Relaxed point defects in K2W2O7 (P21/c)

Each is one defect in a periodic cell, named by the atoms that it adds and removes. Nearby atoms may have rearranged, and its site needn't be the most stable one. Unless it was free, the lattice is the bulk crystal's, which may come from another functional.

F in place of one O atom (FK16O55W16, charge +1), loosely relaxed in r2SCAN:
88
Lattice="7.757 0 6.0036 7.8392 0 -6.0019 0 13.6945 0" pbc="T T T"
O 7.849 5.729 -5.46
O 7.842 2.588 -4.864
W 7.632 7.752 -4.703
O 9.851 0.833 -4.368
O 5.928 0.779 -4.341
W 8.03 0.929 -4.308
O 7.8 9.422 -4.141
K 5.92 4.577 -3.991
K 9.805 4.578 -3.99
O 7.828 12.599 -3.548
O 3.919 6.831 -2.999
O 7.816 6.846 -2.997
O 11.717 6.852 -2.995
O 7.841 1.13 -2.477
O 11.712 1.143 -2.482
O 3.94 1.126 -2.446
K 5.815 9.112 -2.005
K 9.709 9.122 -1.998
O 7.832 4.268 -1.855
O 11.729 4.268 -1.868
O 3.931 4.256 -1.838
W 3.705 12.765 -1.734
W 7.605 12.8 -1.716
O 5.807 12.917 -1.672
O 9.74 12.944 -1.689
W 11.523 12.811 -1.62
W 4.101 5.93 -1.288
W 8 5.937 -1.292
W 11.899 5.935 -1.293
O 2.002 6.068 -1.337
O 5.9 6.065 -1.335
O 9.8 6.069 -1.342
O 13.699 6.064 -1.339
O 7.806 11.139 -1.156
O 3.876 11.12 -1.134
O 11.668 11.134 -1.13
K 1.991 2.357 -1.016
K 5.919 2.361 -0.999
K 9.79 2.394 -1.004
K 13.711 2.381 -1.015
O 3.888 7.954 -0.532
O 7.783 7.962 -0.531
O 11.684 7.961 -0.53
O 3.891 0.024 -0.018
O 7.806 0.013 -0.012
O 11.695 0.002 0.01
O 3.908 5.721 0.547
O 7.812 5.729 0.542
O 11.705 5.725 0.538
K 5.832 11.249 0.973
K 1.865 11.294 1.003
K 9.663 11.309 1.03
K 13.615 11.326 1.037
F 3.924 2.572 1.12
O 7.793 2.572 1.138
O 11.726 2.592 1.16
O 1.894 7.621 1.346
O 5.794 7.622 1.349
O 9.693 7.618 1.35
O 13.591 7.617 1.349
W 7.594 7.749 1.302
W 3.694 7.755 1.302
W 11.492 7.751 1.302
O 5.843 0.798 1.649
O 9.8 0.79 1.657
W 8.005 0.911 1.695
W 11.893 0.939 1.741
W 4.068 0.692 1.75
O 3.862 9.427 1.859
O 7.766 9.419 1.867
O 11.663 9.419 1.869
K 5.895 4.573 2.011
K 9.781 4.571 2.01
O 3.907 12.6 2.427
O 7.728 12.598 2.448
O 11.662 12.583 2.447
O 7.775 6.839 3.006
O 7.789 1.125 3.525
K 5.775 9.119 4.006
K 9.67 9.113 4.003
O 7.793 4.264 4.148
W 7.562 12.804 4.29
O 5.755 12.949 4.34
O 9.668 12.915 4.319
W 7.96 5.933 4.712
O 7.727 11.139 4.844
O 7.742 7.96 5.469
O 7.765 0.016 5.992
